Relaxed surfaces of Ca5Pt2 (C2/c)

Miller indices refer to the conventional cell with roughly a = 16.2 Å, b = 6.6 Å, c = 7.7 Å, beta = 97.4°. A slab's termination, or an adsorbate's site, needn't be the most stable one. Unless it was free, the lattice is the bulk crystal's, which may come from another functional.

A (100) slab with Ca2 beyond the crystal's formula (22 Ca and 8 Pt atoms), relaxed in r2SCAN:
30
Lattice="6.672 0 0 0 7.6138 0 0 0 31.024" pbc="T T F"
Ca 3.747 2.116 7.529
Ca 2.925 5.923 7.529
Ca 0.525 2.947 8.878
Ca 6.147 6.754 8.878
Pt 2.017 0.474 9.312
Pt 4.655 4.281 9.312
Ca 3.881 2.004 10.978
Ca 2.791 5.811 10.978
Ca 0.543 0.775 12.04
Ca 6.129 4.582 12.04
Pt 5.249 2.355 13.738
Pt 1.423 6.162 13.738
Ca 2.624 3.576 14.087
Ca 4.048 7.382 14.087
Ca 0.472 0.851 15.512
Ca 6.2 4.658 15.512
Ca 4.048 1.933 16.938
Ca 2.624 5.74 16.938
Pt 1.423 3.154 17.286
Pt 5.249 6.96 17.286
Ca 0.543 0.927 18.984
Ca 6.129 4.734 18.984
Ca 2.791 3.504 20.046
Ca 3.881 7.311 20.046
Pt 2.017 1.228 21.712
Pt 4.655 5.035 21.712
Ca 6.147 2.562 22.146
Ca 0.525 6.368 22.146
Ca 2.925 3.393 23.495
Ca 3.747 7.2 23.495

A (100) slab with Ca4 beyond the crystal's formula (14 Ca and 4 Pt atoms), relaxed in r2SCAN:
18
Lattice="6.672 0 0 0 7.6138 0 0 0 24.0818" pbc="T T F"
Ca 3.719 2.018 7.634
Ca 2.953 5.825 7.634
Ca 0.294 0.625 8.574
Ca 6.378 4.432 8.574
Pt 5.226 2.337 10.179
Pt 1.446 6.144 10.179
Ca 2.644 3.576 10.621
Ca 4.028 7.382 10.621
Ca 0.482 0.851 12.041
Ca 6.19 4.658 12.041
Ca 4.028 1.933 13.461
Ca 2.644 5.74 13.461
Pt 1.446 3.172 13.903
Pt 5.226 6.979 13.903
Ca 0.294 1.077 15.508
Ca 6.378 4.884 15.508
Ca 2.953 3.491 16.448
Ca 3.719 7.298 16.448

A (100) slab with Ca14 beyond the crystal's formula (44 Ca and 12 Pt atoms), relaxed in r2SCAN:
56
Lattice="7.6138 0 0 0 13.344 0 0 0 32.0838" pbc="T T F"
Ca 5.607 3.493 7.811
Ca 1.795 9.822 7.795
Ca 0.863 6.063 8.513
Ca 4.662 7.253 8.507
Ca 2.496 0.77 8.631
Ca 6.309 12.573 8.632
Pt 6.139 5.246 10.048
Pt 2.332 8.086 10.049
Ca 7.397 2.722 10.722
Ca 3.545 4.126 10.688
Ca 7.343 9.198 10.659
Ca 3.589 10.619 10.689
Ca 4.699 0.521 11.922
Ca 0.897 12.817 11.919
Ca 0.829 6.19 12.007
Ca 4.644 7.138 12.001
Ca 1.918 9.297 13.51
Pt 6.973 1.388 13.63
Ca 5.722 4.035 13.571
Ca 5.737 10.701 13.611
Pt 3.171 11.94 13.629
Ca 1.925 2.637 13.665
Pt 3.142 5.257 13.772
Pt 6.956 8.086 13.767
Ca 4.763 0.551 15.41
Ca 0.945 12.78 15.405
Ca 0.939 6.133 15.484
Ca 4.73 7.22 15.469
Ca 7.34 9.461 16.614
Ca 3.518 10.547 16.6
Ca 7.307 2.785 16.674
Ca 3.511 3.9 16.679
Pt 5.114 8.594 18.317
Pt 1.314 11.423 18.312
Ca 2.532 0.699 18.419
Pt 5.098 1.948 18.453
Pt 1.285 4.741 18.454
Ca 6.333 5.979 18.473
Ca 6.348 12.645 18.512
Ca 2.538 7.383 18.574
Ca 7.426 9.542 20.083
Ca 3.627 10.49 20.077
Ca 7.371 2.815 20.162
Ca 3.559 3.863 20.165
Ca 4.673 0.614 21.362
Ca 0.867 6.061 21.395
Ca 4.727 7.482 21.425
Ca 0.912 12.554 21.396
Pt 2.125 8.594 22.035
Pt 5.931 11.434 22.035
Ca 1.96 2.566 23.453
Ca 5.761 4.107 23.451
Ca 7.408 9.427 23.577
Ca 3.594 10.617 23.571
Ca 2.662 6.858 24.289
Ca 6.463 13.187 24.272

A (100) slab with Ca4 beyond the crystal's formula (44 Ca and 16 Pt atoms), relaxed in r2SCAN:
60
Lattice="7.6138 0 0 0 13.344 0 0 0 32.0838" pbc="T T F"
Ca 1.961 9.444 7.563
Ca 5.767 10.567 7.576
Ca 4.461 0.535 8.619
Ca 0.653 6.131 8.603
Ca 4.627 6.97 8.57
Ca 0.822 13.027 8.591
Pt 2.368 8.027 10.039
Pt 6.171 11.98 10.06
Ca 7.414 2.725 10.335
Ca 3.604 3.939 10.342
Pt 2.377 1.346 10.48
Pt 6.186 5.314 10.465
Ca 7.388 9.3 10.552
Ca 3.573 10.711 10.551
Ca 0.92 6.216 12.039
Ca 4.625 7.152 12.039
Ca 4.721 0.454 12.063
Ca 0.815 12.86 12.066
Ca 1.929 2.635 13.338
Ca 5.739 4.029 13.335
Ca 1.916 9.342 13.506
Ca 5.721 10.676 13.494
Pt 6.978 8.107 13.828
Pt 3.171 11.913 13.846
Pt 6.97 1.415 13.88
Pt 3.165 5.248 13.861
Ca 0.949 6.155 15.502
Ca 4.76 7.182 15.505
Ca 4.768 0.496 15.55
Ca 0.961 12.852 15.553
Ca 7.303 2.84 16.534
Ca 3.495 3.828 16.53
Ca 7.31 9.498 16.579
Ca 3.508 10.525 16.582
Pt 5.1 1.921 18.204
Pt 1.286 4.767 18.237
Pt 1.292 11.432 18.222
Pt 5.092 8.574 18.256
Ca 6.349 6.004 18.59
Ca 2.54 7.338 18.578
Ca 2.527 0.701 18.746
Ca 6.331 12.651 18.749
Ca 7.349 2.882 20.021
Ca 3.641 3.82 20.018
Ca 7.445 9.528 20.045
Ca 3.536 10.464 20.045
Ca 0.883 5.969 21.533
Ca 4.682 7.38 21.532
Pt 2.079 1.99 21.604
Pt 5.884 11.366 21.619
Ca 4.656 0.611 21.749
Ca 0.852 12.741 21.742
Pt 5.899 4.7 22.024
Pt 2.088 8.653 22.045
Ca 7.609 2.801 23.464
Ca 3.635 3.653 23.493
Ca 7.443 9.71 23.514
Ca 3.803 10.549 23.481
Ca 6.304 6.113 24.508
Ca 2.495 7.236 24.521

A (100) slab with Ca6 beyond the crystal's formula (46 Ca and 16 Pt atoms), relaxed in r2SCAN:
62
Lattice="7.6138 0 0 0 13.344 0 0 0 32.0838" pbc="T T F"
Ca 5.97 3.823 7.507
Ca 5.838 10.714 7.572
Ca 2.003 9.793 7.665
Ca 0.762 6.408 8.491
Ca 4.608 7.206 8.5
Ca 0.672 0.028 8.561
Ca 4.364 0.525 8.678
Pt 6.156 5.252 9.969
Pt 2.374 8.187 10.095
Pt 6.183 12.065 10.085
Ca 3.523 4.005 10.351
Pt 2.357 1.401 10.576
Ca 7.374 2.72 10.648
Ca 7.389 9.413 10.6
Ca 3.629 10.774 10.652
Ca 0.856 6.234 11.948
Ca 4.668 7.116 11.944
Ca 4.724 0.47 12.113
Ca 0.836 12.841 12.066
Ca 1.968 2.642 13.406
Ca 5.681 4.048 13.463
Ca 1.945 9.289 13.495
Ca 5.735 10.673 13.57
Pt 6.971 1.46 13.842
Pt 3.143 5.298 13.789
Pt 6.963 8.082 13.769
Pt 3.179 11.89 13.859
Ca 4.761 0.515 15.549
Ca 0.931 6.143 15.457
Ca 4.733 7.217 15.462
Ca 0.965 12.823 15.533
Ca 7.309 2.821 16.534
Ca 3.491 3.857 16.551
Ca 7.337 9.463 16.622
Ca 3.525 10.537 16.627
Pt 5.099 1.876 18.242
Pt 1.278 4.79 18.225
Pt 5.107 8.598 18.315
Pt 1.314 11.382 18.295
Ca 6.335 6.007 18.513
Ca 2.511 7.391 18.589
Ca 6.389 12.632 18.62
Ca 2.488 0.694 18.678
Ca 7.347 2.866 19.971
Ca 3.62 3.839 20.018
Ca 7.402 9.564 20.14
Ca 3.6 10.446 20.135
Ca 4.696 0.616 21.436
Ca 0.827 5.906 21.432
Pt 2.099 1.935 21.507
Ca 4.681 7.267 21.484
Ca 0.933 12.675 21.732
Pt 5.887 4.615 21.999
Pt 2.083 8.493 21.989
Pt 5.914 11.428 22.115
Ca 0.092 2.811 23.405
Ca 3.784 3.308 23.523
Ca 7.462 9.475 23.584
Ca 3.694 10.272 23.592
Ca 2.453 6.887 24.419
Ca 6.232 5.966 24.512
Ca 6.1 12.857 24.577

A (100) slab with Ca9 beyond the crystal's formula (44 Ca and 14 Pt atoms), relaxed in r2SCAN:
58
Lattice="7.6138 0 0 0 13.344 0 0 0 32.0838" pbc="T T F"
Ca 1.939 9.224 7.51
Ca 5.731 10.425 7.51
Ca 0.803 12.799 8.384
Ca 4.6 0.443 8.49
Ca 0.661 5.922 8.639
Ca 4.638 6.82 8.567
Pt 2.366 7.872 10.021
Pt 6.206 11.952 9.979
Ca 7.297 2.612 10.486
Ca 3.587 3.908 10.48
Pt 6.159 5.212 10.517
Ca 7.408 9.226 10.501
Ca 3.609 10.563 10.47
Ca 4.777 0.367 12.016
Ca 0.852 12.802 11.974
Ca 0.901 6.152 12.072
Ca 4.631 7.111 12.051
Ca 5.724 4.008 13.405
Ca 1.912 9.312 13.472
Ca 5.718 10.629 13.454
Ca 1.928 2.655 13.6
Pt 6.994 1.396 13.749
Pt 3.166 11.917 13.738
Pt 6.979 8.073 13.832
Pt 3.162 5.244 13.91
Ca 0.926 12.791 15.444
Ca 4.774 0.519 15.477
Ca 0.945 6.147 15.547
Ca 4.755 7.199 15.523
Ca 3.511 10.533 16.537
Ca 7.297 2.817 16.607
Ca 3.53 3.889 16.639
Ca 7.315 9.481 16.561
Pt 1.295 11.436 18.174
Pt 5.076 1.94 18.335
Pt 1.29 4.763 18.346
Pt 5.091 8.607 18.251
Ca 2.528 0.681 18.484
Ca 6.352 6.051 18.629
Ca 2.544 7.368 18.612
Ca 6.346 12.672 18.679
Ca 7.439 9.569 20.033
Ca 3.555 10.528 20.011
Ca 7.293 2.969 20.068
Ca 3.605 3.878 20.11
Ca 4.773 0.724 21.598
Ca 0.848 6.117 21.613
Ca 4.662 7.454 21.583
Pt 5.911 11.468 21.567
Ca 0.869 12.772 21.603
Pt 5.864 4.728 22.105
Pt 2.09 8.808 22.062
Ca 3.795 10.758 23.444
Ca 7.432 9.86 23.517
Ca 7.47 2.893 23.593
Ca 3.654 3.881 23.699
Ca 6.339 6.255 24.573
Ca 2.517 7.456 24.573

A (100) slab (20 Ca and 8 Pt atoms), relaxed in r2SCAN:
28
Lattice="6.672 0 0 0 7.6138 0 0 0 29.9643" pbc="T T F"
Ca 2.9 3.475 7.607
Ca 3.772 7.281 7.607
Ca 6.076 2.562 9.193
Ca 0.596 6.369 9.193
Pt 2.011 1.321 9.345
Pt 4.661 5.128 9.345
Ca 2.873 3.625 11.042
Ca 3.799 7.432 11.042
Ca 0.67 0.871 12.243
Ca 6.002 4.677 12.243
Pt 4.771 2.128 12.843
Pt 1.901 5.935 12.843
Ca 2.879 3.741 14.509
Ca 3.793 7.548 14.509
Ca 6.215 2.418 15.455
Ca 0.457 6.224 15.455
Pt 5.237 0.224 17.121
Pt 1.435 4.03 17.121
Ca 2.666 1.481 17.721
Ca 4.006 5.288 17.721
Ca 6.209 2.533 18.922
Ca 0.463 6.34 18.922
Pt 1.325 1.03 20.62
Pt 5.347 4.837 20.62
Ca 2.74 3.596 20.771
Ca 3.932 7.403 20.771
Ca 6.236 2.684 22.357
Ca 0.436 6.491 22.357

A (100) slab with Ca2 beyond the crystal's formula (42 Ca and 16 Pt atoms), relaxed in r2SCAN:
58
Lattice="7.6138 0 0 0 13.344 0 0 0 32.0838" pbc="T T F"
Ca 2.057 9.342 7.444
Ca 0.74 5.979 8.55
Ca 4.693 6.925 8.521
Ca 4.468 0.173 8.653
Ca 0.701 12.806 8.72
Pt 2.375 7.976 9.886
Ca 3.681 3.784 10.173
Ca 7.419 2.629 10.286
Pt 2.385 1.229 10.422
Pt 6.214 5.251 10.409
Ca 7.372 9.293 10.379
Ca 3.593 10.571 10.507
Pt 6.184 11.935 10.503
Ca 0.936 6.214 11.981
Ca 4.628 7.094 11.988
Ca 4.694 0.445 12.121
Ca 0.877 12.844 12.166
Ca 1.923 2.678 13.281
Ca 5.739 4.018 13.281
Ca 5.751 10.663 13.397
Ca 1.899 9.332 13.51
Pt 6.975 8.071 13.815
Pt 6.995 1.436 13.914
Pt 3.169 5.268 13.861
Pt 3.185 11.879 13.936
Ca 0.935 6.162 15.479
Ca 4.768 7.174 15.503
Ca 4.792 0.468 15.574
Ca 0.983 12.876 15.608
Ca 7.278 2.868 16.51
Ca 3.473 3.804 16.476
Ca 7.302 9.506 16.581
Ca 3.521 10.518 16.605
Pt 1.272 4.802 18.148
Pt 5.075 1.9 18.169
Pt 1.287 11.412 18.223
Pt 5.095 8.609 18.269
Ca 2.557 7.348 18.574
Ca 6.319 6.017 18.686
Ca 2.533 0.658 18.803
Ca 6.331 12.662 18.803
Ca 3.579 3.836 19.918
Ca 7.376 2.891 19.963
Ca 7.442 9.586 20.095
Ca 3.52 10.466 20.103
Pt 5.886 4.745 21.581
Ca 0.863 6.109 21.577
Pt 2.071 2.107 21.662
Ca 4.698 7.387 21.704
Pt 5.856 11.429 21.675
Ca 4.651 0.707 21.797
Ca 0.776 12.896 21.91
Pt 2.082 8.704 22.197
Ca 7.602 3.163 23.431
Ca 3.755 3.874 23.364
Ca 3.716 10.702 23.534
Ca 7.377 9.755 23.563
Ca 2.399 7.338 24.64

A (100) slab with Ca11 beyond the crystal's formula (46 Ca and 14 Pt atoms), relaxed in r2SCAN:
60
Lattice="7.6138 0 0 0 13.344 0 0 0 32.0838" pbc="T T F"
Ca 5.761 10.58 7.51
Ca 5.844 3.725 7.604
Ca 1.938 9.817 7.738
Ca 0.363 0.054 8.233
Ca 0.713 6.332 8.532
Ca 4.525 7.134 8.541
Ca 4.2 0.379 8.601
Pt 6.097 5.223 10.041
Pt 6.151 12.058 9.962
Pt 2.319 8.14 10.138
Ca 3.509 3.987 10.492
Ca 7.344 9.378 10.595
Ca 7.313 2.724 10.707
Ca 3.69 10.651 10.682
Ca 0.9 12.845 11.876
Ca 0.832 6.203 11.992
Ca 4.659 7.098 11.988
Ca 4.835 0.424 12.059
Ca 5.676 4.036 13.531
Ca 1.928 9.284 13.458
Ca 1.963 2.667 13.634
Ca 5.754 10.672 13.587
Pt 7.012 1.446 13.73
Pt 3.182 11.917 13.707
Pt 3.135 5.288 13.826
Pt 6.959 8.07 13.8
Ca 0.944 12.774 15.397
Ca 4.763 0.547 15.481
Ca 0.934 6.135 15.499
Ca 4.717 7.237 15.478
Ca 7.308 2.789 16.602
Ca 7.353 9.443 16.605
Ca 3.523 10.545 16.585
Ca 3.512 3.906 16.687
Pt 5.111 8.61 18.284
Pt 1.321 11.392 18.258
Ca 2.493 0.669 18.45
Pt 5.058 1.89 18.354
Pt 1.274 4.763 18.377
Ca 6.316 6.008 18.497
Ca 2.529 7.396 18.625
Ca 6.394 12.644 18.553
Ca 7.235 2.912 20.025
Ca 7.411 9.582 20.096
Ca 3.625 10.477 20.092
Ca 3.556 3.835 20.208
Ca 4.758 0.612 21.377
Ca 0.766 6.029 21.401
Ca 4.727 7.302 21.489
Ca 0.947 12.693 21.591
Pt 2.137 8.54 21.945
Pt 5.973 11.457 22.042
Pt 5.919 4.622 22.122
Ca 0.257 2.957 23.482
Ca 7.545 9.546 23.543
Ca 3.744 10.348 23.551
Ca 4.093 3.282 23.85
Ca 2.519 6.863 24.345
Ca 6.226 12.955 24.48
Ca 6.309 6.1 24.574

A (100) slab with Ca13 beyond the crystal's formula (48 Ca and 14 Pt atoms), relaxed in r2SCAN:
62
Lattice="6.672 0 0 0 15.2275 0 0 0 32.0838" pbc="T T F"
Ca 3.218 13.418 7.136
Ca 3.697 1.977 7.59
Ca 3.096 5.814 7.691
Ca 3.587 9.642 7.67
Ca 6.481 11.84 8.357
Ca 0.281 0.403 8.521
Ca 6.537 4.237 8.486
Ca 0.173 8.065 8.499
Pt 5.248 2.206 10.061
Pt 1.485 6.075 10.114
Pt 5.238 9.95 10.098
Ca 3.885 14.961 10.541
Ca 2.715 3.526 10.673
Ca 3.987 7.422 10.72
Ca 2.721 11.25 10.653
Ca 6.189 4.677 11.925
Ca 0.485 8.52 11.936
Ca 6.154 12.286 11.993
Ca 0.382 0.967 12.059
Ca 3.987 1.857 13.532
Ca 2.586 5.75 13.493
Ca 4.051 9.579 13.537
Pt 5.232 6.976 13.719
Pt 1.424 10.802 13.735
Ca 2.666 13.36 13.681
Pt 1.407 3.162 13.788
Pt 5.289 14.56 13.84
Ca 6.072 4.732 15.402
Ca 0.536 8.572 15.429
Ca 0.567 0.924 15.509
Ca 6.145 12.348 15.512
Ca 2.769 3.532 16.574
Ca 3.863 7.336 16.572
Ca 2.8 11.112 16.655
Ca 3.936 14.952 16.682
Pt 4.719 5.123 18.244
Pt 1.929 1.295 18.296
Pt 1.912 8.882 18.349
Ca 0.67 6.324 18.403
Pt 4.776 12.708 18.365
Ca 5.957 10.105 18.547
Ca 6.022 2.6 18.552
Ca 0.75 13.934 18.591
Ca 2.954 3.489 20.025
Ca 3.854 7.398 20.09
Ca 2.851 11.164 20.148
Ca 3.819 15.007 20.159
Ca 0.621 0.93 21.411
Ca 0.615 8.434 21.431
Ca 6.021 12.262 21.364
Ca 6.123 4.723 21.543
Pt 4.76 2.25 22.022
Pt 4.77 9.734 21.986
Pt 1.851 13.609 21.969
Ca 3.471 0.219 23.598
Ca 3.055 4.053 23.563
Ca 3.163 11.619 23.585
Ca 3.527 7.844 23.727
Ca 6.421 10.042 24.414
Ca 0.24 13.87 24.392
Ca 6.311 2.479 24.494
Ca 0.118 6.265 24.948

A (100) slab with Ca12 beyond the crystal's formula (32 Ca and 8 Pt atoms), relaxed in r2SCAN:
40
Lattice="7.6138 0 0 0 13.344 0 0 0 28.1705" pbc="T T F"
Ca 2.968 6.117 7.598
Ca 6.775 7.227 7.598
Ca 1.967 2.899 9.544
Ca 5.774 10.445 9.544
Ca 5.795 3.976 9.563
Ca 1.988 9.368 9.563
Ca 4.538 0.404 10.527
Ca 0.731 12.94 10.527
Ca 0.799 6.234 10.788
Ca 4.605 7.11 10.788
Pt 2.349 1.429 12.082
Pt 6.156 11.915 12.082
Pt 6.173 5.229 12.386
Pt 2.366 8.115 12.386
Ca 7.389 2.638 12.634
Ca 3.589 3.997 12.602
Ca 7.396 9.347 12.602
Ca 3.582 10.706 12.634
Ca 4.652 0.455 13.971
Ca 0.845 12.889 13.971
Ca 0.857 6.217 14.2
Ca 4.664 7.127 14.2
Ca 5.733 4.034 15.537
Ca 1.927 9.31 15.537
Ca 1.92 2.675 15.569
Ca 5.727 10.669 15.569
Pt 6.95 1.443 15.785
Pt 3.143 11.901 15.785
Pt 3.16 5.243 16.089
Pt 6.966 8.101 16.089
Ca 4.71 0.438 17.382
Ca 0.903 12.906 17.382
Ca 0.971 6.268 17.643
Ca 4.778 7.076 17.643
Ca 7.328 2.696 18.607
Ca 3.542 3.773 18.627
Ca 7.349 9.571 18.627
Ca 3.521 10.648 18.607
Ca 2.541 0.555 20.573
Ca 6.348 12.789 20.573

A (100) slab with Ca17 beyond the crystal's formula (42 Ca and 10 Pt atoms), relaxed in r2SCAN:
52
Lattice="7.6138 0 0 0 13.344 0 0 0 32.0838" pbc="T T F"
Ca 1.732 10.019 7.839
Ca 0.991 6.351 8.383
Ca 4.782 7.902 8.373
Ca 2.591 0.69 8.741
Ca 6.286 12.393 8.686
Pt 2.434 8.151 9.995
Ca 7.258 2.856 10.157
Ca 3.51 4.199 10.453
Ca 7.439 9.324 10.766
Ca 3.57 10.711 10.786
Ca 0.868 12.948 11.943
Ca 4.754 0.608 11.972
Ca 0.961 6.271 11.969
Ca 4.634 7.237 11.968
Ca 1.833 2.743 13.423
Ca 5.718 3.958 13.527
Ca 1.928 9.378 13.633
Pt 3.17 12.004 13.626
Pt 3.182 5.28 13.678
Pt 6.971 8.138 13.691
Ca 5.756 10.783 13.673
Pt 6.974 1.338 13.842
Ca 0.927 6.144 15.396
Ca 4.755 7.216 15.412
Ca 4.712 0.572 15.479
Ca 0.991 12.809 15.479
Ca 7.358 2.764 16.605
Ca 3.465 3.871 16.605
Ca 7.315 9.464 16.672
Ca 3.529 10.537 16.688
Pt 5.097 1.998 18.242
Ca 6.314 5.897 18.41
Pt 5.099 8.542 18.392
Pt 1.274 11.4 18.406
Pt 1.286 4.676 18.457
Ca 2.528 7.302 18.451
Ca 6.352 12.722 18.557
Ca 2.624 0.593 18.661
Ca 7.316 2.728 20.112
Ca 3.588 3.732 20.14
Ca 7.437 9.443 20.115
Ca 3.496 10.409 20.114
Ca 0.886 5.969 21.297
Ca 4.631 7.357 21.317
Ca 0.946 12.481 21.631
Ca 4.812 0.48 21.927
Pt 2.023 8.529 22.089
Ca 1.865 2.646 23.342
Ca 5.784 4.287 23.398
Ca 7.288 8.778 23.711
Ca 3.466 10.329 23.7
Ca 2.724 6.661 24.244

A (100) slab with Ca14 beyond the crystal's formula (44 Ca and 12 Pt atoms), relaxed in r2SCAN:
56
Lattice="7.6138 0 0 0 13.344 0 0 0 32.0838" pbc="T T F"
Ca 1.956 9.379 7.48
Ca 5.762 10.623 7.466
Ca 4.657 7.031 8.418
Ca 0.854 12.985 8.386
Ca 4.646 0.635 8.486
Ca 0.83 6.031 8.514
Pt 6.241 12.103 9.943
Pt 2.426 7.906 9.974
Ca 7.462 9.374 10.444
Ca 3.662 10.633 10.451
Ca 7.261 2.68 10.572
Ca 3.455 3.983 10.552
Ca 4.769 0.421 12.004
Ca 0.954 6.235 12.04
Ca 4.66 7.163 12.002
Ca 0.863 12.852 11.963
Ca 1.914 9.346 13.465
Ca 5.732 10.649 13.478
Ca 1.903 2.695 13.605
Ca 5.697 3.992 13.599
Pt 6.989 1.417 13.74
Pt 3.173 11.932 13.725
Pt 3.177 5.275 13.797
Pt 6.975 8.06 13.774
Ca 4.753 0.539 15.443
Ca 0.942 12.785 15.422
Ca 0.944 6.144 15.512
Ca 4.746 7.22 15.492
Ca 7.318 2.797 16.64
Ca 7.324 9.461 16.592
Ca 3.512 10.536 16.571
Ca 3.515 3.895 16.662
Pt 5.081 1.919 18.344
Pt 5.095 8.62 18.31
Pt 1.28 11.405 18.287
Pt 1.283 4.748 18.359
Ca 2.553 0.641 18.479
Ca 6.373 12.688 18.485
Ca 6.339 6.031 18.606
Ca 2.542 7.334 18.619
Ca 3.502 10.445 20.044
Ca 7.302 2.915 20.079
Ca 3.593 3.828 20.121
Ca 7.41 9.517 20.081
Ca 4.809 0.656 21.512
Ca 1.002 12.697 21.532
Ca 0.794 6.047 21.633
Ca 4.608 7.306 21.64
Pt 5.829 4.577 22.141
Pt 2.03 8.774 22.109
Ca 7.424 2.701 23.597
Ca 3.626 10.649 23.569
Ca 3.602 3.695 23.698
Ca 7.413 9.649 23.666
Ca 6.308 6.057 24.618
Ca 2.501 7.301 24.603
